Relaxed structures: Pm-3m KMgH3(110) on Fd-3m Ge(110)

3 cells of KMgH3(110) on 3 of Ge(110), with [1-11] along [1-1-2]; the film is strained by +0.7% and +0.7% in the plane and +0.0% along its normal. The learned potential PET-MAD placed the film on the substrate, for up to three pairs of terminations. DFT then relaxed up to 6 Å on each side of the interface, with the rest of the substrate held and the rest of the film rigid, and the same atoms of each slab alone.

The interface (66 Ge, 69 H, 21 K and 21 Mg atoms), relaxed in r2SCAN+rVV10:
177
Lattice="4.0008 5.658 0 -8.0016 5.658 0 0 0 56" pbc="T T F"
H 0.011 1.942 6.972
H -6 5.136 6.968
H -1.999 5.136 6.968
H 2.002 5.136 6.968
H -3.99 7.6 6.972
H 0.011 7.6 6.972
Ge -3.997 2.852 8.214
Ge 0.004 2.852 8.214
Ge -1.997 4.229 8.213
Ge 2.004 4.229 8.213
Ge -3.997 8.509 8.214
Ge -1.997 9.887 8.213
Ge 0.004 1.418 10.185
Ge -5.998 5.659 10.185
Ge -1.997 5.659 10.185
Ge 2.004 5.659 10.185
Ge -3.997 7.076 10.185
Ge 0.004 7.076 10.185
Ge -3.999 2.829 12.187
Ge 0.002 2.829 12.187
Ge -5.999 4.246 12.187
Ge -1.998 4.246 12.187
Ge 2.003 4.246 12.187
Ge -3.999 8.487 12.187
Ge 0 1.415 14.188
Ge -6.001 5.658 14.188
Ge -2 5.658 14.188
Ge 2 5.658 14.188
Ge -4.001 7.072 14.188
Ge 0 7.072 14.188
Ge -4.001 2.829 16.188
Ge 0 2.829 16.188
Ge -6.001 4.244 16.188
Ge -2 4.244 16.188
Ge 2 4.244 16.188
Ge -4.001 8.487 16.188
Ge 0 1.415 18.189
Ge -6.001 5.658 18.189
Ge -2 5.658 18.189
Ge 2 5.658 18.189
Ge -4.001 7.072 18.189
Ge 0 7.072 18.189
Ge -4.001 2.829 20.189
Ge 0 2.829 20.189
Ge -6.001 4.244 20.189
Ge -2 4.244 20.189
Ge 2 4.244 20.189
Ge -4.001 8.487 20.189
Ge 0 1.415 22.19
Ge -6.001 5.658 22.19
Ge -2 5.658 22.19
Ge 2 5.658 22.19
Ge -4.001 7.072 22.19
Ge 0 7.072 22.19
Ge -0.017 2.871 24.127
Ge -1.981 9.875 24.137
Ge 2.012 4.247 24.212
Ge -2.016 4.276 24.232
Ge -3.989 8.468 24.224
Ge 0.015 8.461 24.199
Ge -0.014 1.403 26.03
Ge -5.993 5.723 26.025
Ge 0.004 7.001 26.18
Ge -2.014 5.626 26.314
Ge 2.022 5.609 26.258
Ge -3.984 7.117 26.293
Ge 0.07 2.858 27.946
Ge -2.08 9.91 27.924
Ge -3.967 3.01 27.972
Ge -1.902 4.282 28.415
Ge 2.027 4.365 28.402
Ge -4.033 8.413 28.421
H 0.078 1.701 29.03
H -5.868 5.346 29.035
H -0.149 7.992 29.408
Mg -3.118 3.635 30.875
Mg 2.142 5.487 30.926
K -1.237 6.432 30.864
H -2.393 1.764 30.995
H -3.924 5.464 31.017
Mg -4.488 7.389 30.954
K 0.187 2.798 31.13
K -2.606 10.127 31.113
H -5.19 9.242 31.292
H -0.524 8.755 32.242
H -0.47 0.344 32.27
H -1.83 4.129 32.33
H 0.764 5.095 32.296
H -5.894 6.861 32.266
H -3.125 7.8 32.326
K -3.844 5.482 33.727
K 1.499 7.4 33.715
H 0.169 2.689 33.776
Mg -0.517 4.595 33.767
Mg -7.173 6.442 33.752
H -1.169 6.449 33.772
Mg -1.824 8.298 33.752
K -5.173 9.269 33.802
H -2.508 10.197 33.768
H 0.836 5.041 35.146
H 3.496 5.972 35.139
H -5.833 6.913 35.138
H -0.491 8.8 35.132
H -1.837 4.095 35.155
H -3.169 7.85 35.152
K 0.165 2.672 36.558
Mg -3.169 3.615 36.558
H -3.835 5.501 36.558
Mg 2.166 5.501 36.558
K -1.168 6.444 36.558
Mg -4.502 7.387 36.558
H 1.499 7.387 36.558
H -5.169 9.273 36.558
K -2.502 10.216 36.558
H -1.835 4.087 37.962
H 0.832 5.03 37.962
H 3.5 5.973 37.962
H -5.836 6.916 37.962
H -3.169 7.859 37.962
H -0.501 8.802 37.962
H 0.165 2.672 39.366
Mg -0.501 4.558 39.366
K -3.835 5.501 39.366
Mg -7.169 6.444 39.366
H -1.168 6.444 39.366
K 1.499 7.387 39.366
Mg -1.835 8.33 39.366
K -5.169 9.273 39.366
H -2.502 10.216 39.366
H -1.835 4.087 40.771
H 0.832 5.03 40.771
H 3.5 5.973 40.771
H -5.836 6.916 40.771
H -3.169 7.859 40.771
H -0.501 8.802 40.771
K 0.165 2.672 42.175
Mg -3.169 3.615 42.175
H -3.835 5.501 42.175
Mg 2.166 5.501 42.175
K -1.168 6.444 42.175
Mg -4.502 7.387 42.175
H 1.499 7.387 42.175
H -5.169 9.273 42.175
K -2.502 10.216 42.175
H -1.835 4.087 43.58
H 0.832 5.03 43.58
H 3.5 5.973 43.58
H -5.836 6.916 43.58
H -3.169 7.859 43.58
H -0.501 8.802 43.58
H 0.168 2.674 44.979
Mg -0.513 4.552 44.999
K -3.865 5.488 44.956
Mg -7.181 6.438 44.999
H -1.165 6.446 44.979
K 1.469 7.374 44.956
Mg -1.846 8.324 44.999
K -5.199 9.26 44.956
H -2.499 10.218 44.979
H -1.892 4.067 46.252
H 3.442 5.953 46.252
H -3.226 7.839 46.252
H 0.743 4.998 46.497
H -5.925 6.884 46.497
H -0.59 8.77 46.497
Mg -3.072 3.646 47.662
H -4 5.442 47.67
Mg 2.262 5.532 47.662
H 1.334 7.328 47.67
Mg -4.406 7.418 47.662
H -5.334 9.214 47.67
K 0.067 2.635 48.012
K -1.267 6.407 48.012
K -2.6 10.178 48.012
H -1.947 4.041 49.029
H 3.388 5.927 49.029
H -3.281 7.813 49.029

The strained slab of Pm-3m KMgH3(110) alone (63 H, 21 K and 21 Mg atoms), relaxed in r2SCAN+rVV10:
105
Lattice="4.0008 5.658 0 -8.0016 5.658 0 0 0 33.6" pbc="T T F"
H -1.922 4.049 7.155
H 3.416 5.936 7.157
H -3.253 7.821 7.157
K 0.064 2.631 8.146
K -1.27 6.401 8.149
K -2.602 10.173 8.15
Mg -3.068 3.644 8.506
H -3.993 5.439 8.469
Mg 2.268 5.531 8.506
H 1.342 7.325 8.468
Mg -4.401 7.417 8.506
H -5.327 9.211 8.468
H 0.732 4.988 9.634
H -5.936 6.875 9.634
H -0.602 8.76 9.633
H -1.896 4.061 9.921
H 3.438 5.946 9.922
H -3.229 7.833 9.921
H 0.167 2.667 11.171
Mg -0.511 4.549 11.165
K -3.861 5.489 11.214
Mg -7.179 6.435 11.165
H -1.167 6.439 11.17
K 1.473 7.373 11.213
Mg -1.844 8.322 11.165
K -5.196 9.257 11.214
H -2.5 10.211 11.17
H -1.819 4.087 12.609
H 0.847 5.03 12.55
H 3.516 5.973 12.61
H -5.821 6.916 12.551
H -3.153 7.859 12.609
H -0.486 8.802 12.55
K 0.174 2.67 13.984
Mg -3.16 3.613 13.984
H -3.827 5.499 13.984
Mg 2.174 5.499 13.984
K -1.16 6.442 13.984
Mg -4.494 7.385 13.984
H 1.507 7.385 13.984
H -5.161 9.271 13.984
K -2.493 10.214 13.984
H -1.827 4.084 15.388
H 0.841 5.027 15.388
H 3.508 5.97 15.388
H -5.827 6.913 15.388
H -3.16 7.856 15.388
H -0.493 8.799 15.388
H 0.174 2.67 16.792
Mg -0.493 4.556 16.792
K -3.827 5.499 16.792
Mg -7.161 6.442 16.792
H -1.16 6.442 16.792
K 1.507 7.385 16.792
Mg -1.827 8.328 16.792
K -5.161 9.271 16.792
H -2.493 10.214 16.792
H -1.827 4.084 18.197
H 0.841 5.027 18.197
H 3.508 5.97 18.197
H -5.827 6.913 18.197
H -3.16 7.856 18.197
H -0.493 8.799 18.197
K 0.174 2.67 19.601
Mg -3.16 3.613 19.601
H -3.827 5.499 19.601
Mg 2.174 5.499 19.601
K -1.16 6.442 19.601
Mg -4.494 7.385 19.601
H 1.507 7.385 19.601
H -5.161 9.271 19.601
K -2.493 10.214 19.601
H -1.827 4.084 21.006
H 0.841 5.027 21.006
H 3.508 5.97 21.006
H -5.827 6.913 21.006
H -3.16 7.856 21.006
H -0.493 8.799 21.006
H 0.177 2.671 22.405
Mg -0.504 4.55 22.425
K -3.857 5.486 22.382
Mg -7.173 6.436 22.425
H -1.157 6.444 22.405
K 1.478 7.372 22.382
Mg -1.838 8.322 22.425
K -5.19 9.258 22.382
H -2.49 10.216 22.405
H -1.884 4.065 23.678
H 3.45 5.951 23.678
H -3.218 7.837 23.678
H 0.752 4.996 23.922
H -5.917 6.882 23.922
H -0.582 8.768 23.922
Mg -3.064 3.643 25.088
H -3.992 5.44 25.096
Mg 2.27 5.529 25.088
H 1.343 7.326 25.096
Mg -4.398 7.415 25.088
H -5.325 9.212 25.096
K 0.075 2.632 25.438
K -1.258 6.404 25.438
K -2.592 10.176 25.438
H -1.939 4.039 26.455
H 3.396 5.925 26.455
H -3.272 7.811 26.455
